Relaxed surfaces of LaCuO2 (R-3m)

Miller indices refer to the conventional cell with roughly a = 3.8 Å, c = 17.1 Å. A slab's termination, or an adsorbate's site, needn't be the most stable one. Unless it was free, the lattice is the bulk crystal's, which may come from another functional.

A (01-12) slab with H added as an adsorbate (6 Cu, 1 H, 6 La and 12 O atoms, net moment 1 μB), relaxed in r2SCAN with the first 8 atoms held:
25
Lattice="3.8526 6.0532 0 -3.8526 6.0532 0 0 0 23.165" pbc="T T F"
O -0.004 0.063 6.785
O -0.001 6.117 6.787
La -1.928 4.923 7.305
La 1.924 4.918 7.301
Cu -0.004 1.751 7.367
Cu 0.001 7.805 7.369
O -0.004 3.464 7.899
O 0 9.517 7.901
O -1.875 4.968 9.656
O 1.877 4.963 9.65
La -0.003 3.536 10.298
Cu -1.885 6.636 10.34
Cu 1.882 6.632 10.332
La 0 9.791 10.362
O 1.845 8.331 10.948
O -1.856 8.336 10.959
O -0.007 3.49 12.801
O 0.003 9.648 12.932
Cu -0.015 11.53 13.108
Cu -0.014 5.227 13.282
La -1.878 8.219 13.286
La 1.868 8.2 13.277
O -0.017 6.937 13.788
O -0.006 0.947 14.457
H -0.009 0.54 15.332

A (01-12) slab with H added as an adsorbate (6 Cu, 1 H, 6 La and 12 O atoms, net moment 1 μB), relaxed in r2SCAN with the first 8 atoms held:
25
Lattice="3.8526 6.0532 0 -3.8526 6.0532 0 0 0 23.165" pbc="T T F"
O -0.004 0.063 6.785
O -0.001 6.117 6.787
La -1.928 4.923 7.305
La 1.924 4.918 7.301
Cu -0.004 1.751 7.367
Cu 0.001 7.805 7.369
O -0.004 3.464 7.899
O 0 9.517 7.901
O 1.954 4.956 9.65
O -1.952 4.958 9.653
La -0.002 3.631 10.27
La -0.002 9.574 10.338
Cu -1.995 6.624 10.36
Cu 1.988 6.623 10.357
O -2.014 8.312 11.025
O 2.001 8.311 11.023
O -0.004 9.564 12.78
Cu -0.009 11.322 13.093
Cu -0.002 5.212 13.399
La -1.891 8.166 13.43
La 1.879 8.173 13.428
O -0.011 0.939 13.47
O -0.006 7.008 14.022
O 0.004 3.528 14.536
H 0.006 3.885 15.431

A (01-12) slab with H added as an adsorbate (6 Cu, 1 H, 6 La and 12 O atoms, net moment 1 μB), relaxed in r2SCAN with the first 8 atoms held:
25
Lattice="3.8526 6.0532 0 -3.8526 6.0532 0 0 0 23.165" pbc="T T F"
O -0.004 0.063 6.785
O -0.001 6.117 6.787
La -1.928 4.923 7.305
La 1.924 4.918 7.301
Cu -0.004 1.751 7.367
Cu 0.001 7.805 7.369
O -0.004 3.464 7.899
O 0 9.517 7.901
O -1.938 4.948 9.659
O 1.938 4.942 9.652
La -0.002 3.625 10.325
La -0.001 9.622 10.298
Cu -2.163 6.548 10.521
Cu 2.17 6.54 10.527
O -1.943 8.31 11.001
O 1.932 8.309 10.99
Cu -0.013 11.699 12.543
O -0.004 3.645 12.821
O 0.003 9.777 12.855
Cu -0.008 5.383 13.292
La 1.871 8.341 13.302
La -1.88 8.357 13.311
O -0.013 7.086 13.834
O -0.002 1.041 14.303
H 0.003 0.407 15.026

A (01-12) slab with H added as an adsorbate (6 Cu, 1 H, 6 La and 12 O atoms, net moment 1 μB), relaxed in r2SCAN with the first 8 atoms held:
25
Lattice="3.8526 6.0532 0 -3.8526 6.0532 0 0 0 23.165" pbc="T T F"
O -0.004 0.063 6.785
O -0.001 6.117 6.787
La -1.928 4.923 7.305
La 1.924 4.918 7.301
Cu -0.004 1.751 7.367
Cu 0.001 7.805 7.369
O -0.004 3.464 7.899
O 0 9.517 7.901
O -1.941 4.946 9.645
O 1.938 4.944 9.642
La -0.002 3.635 10.32
La -0.002 9.58 10.281
Cu -2.401 6.499 10.575
Cu 2.397 6.496 10.571
O -1.95 8.272 10.99
O 1.946 8.269 10.988
Cu -0.001 11.662 12.522
O -0.004 3.616 12.834
O -0.001 9.735 12.849
Cu -0.005 5.341 13.333
La -1.873 8.304 13.279
La 1.87 8.298 13.276
O -0.004 7.045 13.861
O 0 0.897 14.211
H 0.005 0.299 14.963

A (01-12) slab (6 Cu, 6 La and 12 O atoms), relaxed in r2SCAN with the first 8 atoms held:
24
Lattice="3.8526 6.0532 0 -3.8526 6.0532 0 0 0 23.165" pbc="T T F"
O -0.004 0.063 6.785
O -0.001 6.117 6.787
La -1.928 4.923 7.305
La 1.924 4.918 7.301
Cu -0.004 1.751 7.367
Cu 0.001 7.805 7.369
O -0.004 3.464 7.899
O 0 9.517 7.901
O -1.932 4.963 9.656
O 1.929 4.962 9.653
La -0.002 3.609 10.334
Cu -1.933 6.628 10.331
Cu 1.93 6.627 10.328
La -0.001 9.647 10.328
O -1.933 8.294 11.005
O 1.93 8.293 11.003
O -0.001 3.738 12.765
O 0 9.788 12.755
Cu -0.002 5.449 13.3
Cu 0 11.502 13.281
La -1.927 8.333 13.357
La 1.925 8.331 13.356
O 0 1.083 13.863
O -0.001 7.138 13.878

A (01-12) slab (3 Cu, 3 La and 6 O atoms), relaxed in r2SCAN:
12
Lattice="3.8526 0 0 0 6.0532 0 0 0 23.165" pbc="T T F"
O 0 0.064 8.038
Cu 0 1.752 8.62
La 1.926 4.923 8.557
O 0 3.464 9.153
O 1.926 4.962 10.908
Cu 1.926 0.575 11.582
La 0 3.601 11.582
O 1.926 2.241 12.257
O 0 3.738 14.012
Cu 0 5.45 14.545
La 1.926 2.279 14.608
O 0 1.085 15.127

A (01-12) slab with F added as an adsorbate (6 Cu, 1 F, 6 La and 12 O atoms, net moment 1 μB), relaxed in r2SCAN with the first 14 atoms held:
25
Lattice="3.8526 6.0532 0 -3.8526 6.0532 0 0 0 23.165" pbc="T T F"
O 0 0.064 6.788
O 0 6.117 6.788
La -1.926 4.923 7.307
La 1.926 4.923 7.307
Cu 0 1.752 7.37
Cu 0 7.805 7.37
O 0 3.464 7.903
O 0 9.517 7.903
O -1.926 4.962 9.658
O 1.926 4.962 9.658
La 0 3.601 10.332
Cu -1.926 6.628 10.332
Cu 1.926 6.628 10.332
La 0 9.654 10.332
O -1.956 8.309 11.013
O 1.956 8.31 11.013
O 0 10.079 12.624
O 0 3.72 12.795
Cu 0 5.469 12.936
O 0 7.192 12.967
Cu 0 11.724 13.266
La -1.84 8.494 13.48
La 1.84 8.494 13.48
O 0 1.216 13.993
F 0 8.853 15.054

A (01-12) slab with F added as an adsorbate (6 Cu, 1 F, 6 La and 12 O atoms, net moment 1 μB), relaxed in r2SCAN with the first 14 atoms held:
25
Lattice="3.8526 6.0532 0 -3.8526 6.0532 0 0 0 23.165" pbc="T T F"
O 0 0.064 6.788
O 0 6.117 6.788
La -1.926 4.923 7.307
La 1.926 4.923 7.307
Cu 0 1.752 7.37
Cu 0 7.805 7.37
O 0 3.464 7.903
O 0 9.517 7.903
O -1.926 4.962 9.658
O 1.926 4.962 9.658
La 0 3.601 10.332
Cu -1.926 6.628 10.332
Cu 1.926 6.628 10.332
La 0 9.654 10.332
O -1.927 8.307 11.007
O 1.927 8.283 11.019
O -0.095 3.794 12.721
O 0.095 9.849 12.72
Cu -0.004 5.466 13.323
Cu 0.001 11.518 13.33
La 1.926 8.362 13.385
La -1.927 8.49 13.506
O -0.001 1.096 13.845
O 0.001 7.15 13.839
F 1.937 4.181 14.865

A (01-12) slab (6 Cu, 6 La and 12 O atoms), relaxed in r2SCAN with the first 14 atoms held:
24
Lattice="3.8526 6.0532 0 -3.8526 6.0532 0 0 0 23.165" pbc="T T F"
O 0 0.064 6.788
O 0 6.117 6.788
La -1.926 4.923 7.307
La 1.926 4.923 7.307
Cu 0 1.752 7.37
Cu 0 7.805 7.37
O 0 3.464 7.903
O 0 9.517 7.903
O -1.926 4.962 9.658
O 1.926 4.962 9.658
La 0 3.601 10.332
Cu -1.926 6.628 10.332
Cu 1.926 6.628 10.332
La 0 9.654 10.332
O -1.926 8.293 11.007
O 1.926 8.293 11.007
O 0 3.736 12.763
O 0 9.789 12.765
Cu 0 5.446 13.306
Cu 0 11.502 13.296
La -1.926 8.332 13.357
La 1.926 8.332 13.357
O 0 1.083 13.879
O 0 7.135 13.881

A (01-12) slab (6 Cu, 6 La and 12 O atoms), relaxed in HSE06+D4 with the first 14 atoms held:
24
Lattice="3.8526 6.0532 0 -3.8526 6.0532 0 0 0 23.165" pbc="T T F"
O 0 0.064 6.788
O 0 6.117 6.788
La -1.926 4.923 7.307
La 1.926 4.923 7.307
Cu 0 1.752 7.37
Cu 0 7.805 7.37
O 0 3.464 7.903
O 0 9.517 7.903
O -1.926 4.962 9.658
O 1.926 4.962 9.658
La 0 3.601 10.332
Cu -1.926 6.628 10.332
Cu 1.926 6.628 10.332
La 0 9.654 10.332
O -1.926 8.306 10.994
O 1.926 8.306 10.994
O 0 3.768 12.727
O 0 9.821 12.727
Cu 0 5.484 13.267
La -1.926 8.363 13.321
La 1.926 8.363 13.321
Cu 0 11.537 13.267
O 0 1.133 13.827
O 0 7.186 13.827

A (01-12) slab with F added as an adsorbate (6 Cu, 1 F, 6 La and 12 O atoms, net moment 1 μB), relaxed in HSE06+D4 with the first 14 atoms held:
25
Lattice="3.8526 6.0532 0 -3.8526 6.0532 0 0 0 23.165" pbc="T T F"
O 0 0.064 6.788
O 0 6.117 6.788
La -1.926 4.923 7.307
La 1.926 4.923 7.307
Cu 0 1.752 7.37
Cu 0 7.805 7.37
O 0 3.464 7.903
O 0 9.517 7.903
O -1.926 4.962 9.658
O 1.926 4.962 9.658
La 0 3.601 10.332
Cu -1.926 6.628 10.332
Cu 1.926 6.628 10.332
La 0 9.654 10.332
O -1.933 8.322 11.038
O 1.933 8.323 11.038
O 0 10.145 12.608
O 0 3.695 12.786
Cu 0 5.469 12.947
O 0 7.217 13.134
Cu 0 11.759 13.243
La -1.814 8.537 13.443
La 1.813 8.537 13.443
O 0 1.192 13.995
F 0 9.127 15.004

A (1 1 -2 12) slab (10 Cu, 10 La and 20 O atoms), relaxed in r2SCAN:
40
Lattice="6.6729 0 0 2.2243 9.5427 0 0 0 26.4931" pbc="T T F"
O 5.051 4.36 8.228
La 5.162 2.044 8.536
O 6.651 9.371 8.491
Cu 4.017 5.846 8.689
O 3.044 2.182 9.21
La 2.274 0.011 9.274
O 3.316 7.379 9.447
Cu 6.121 5.054 9.508
O 6.701 0.858 9.966
La 7.806 8.139 10.209
Cu 3.067 3.408 10.522
O 6.779 6.057 10.845
O 5.551 8.757 11.177
Cu 6.786 1.928 11.425
La 4.421 6.653 11.662
O 3.242 4.571 11.882
O 2.227 7.399 12.334
Cu 3.328 0.221 12.673
La 7.784 5.219 12.818
O 6.756 2.967 12.896
O 5.477 5.651 13.597
La 4.449 3.399 13.675
Cu 2.233 8.398 13.82
O 3.334 1.22 14.159
O 2.319 4.048 14.611
La 1.139 1.966 14.831
Cu 5.448 6.691 15.068
O 2.234 9.404 15.316
O 5.454 2.562 15.648
Cu 2.494 5.21 15.971
La 4.427 0.48 16.284
O 5.532 7.76 16.527
O 2.245 1.239 17.046
Cu 6.112 3.565 16.985
La 3.287 8.608 17.219
O 2.517 6.436 17.283
Cu 1.543 2.773 17.804
La 7.072 6.574 17.957
O 7.807 8.791 18.002
O 7.182 4.259 18.265
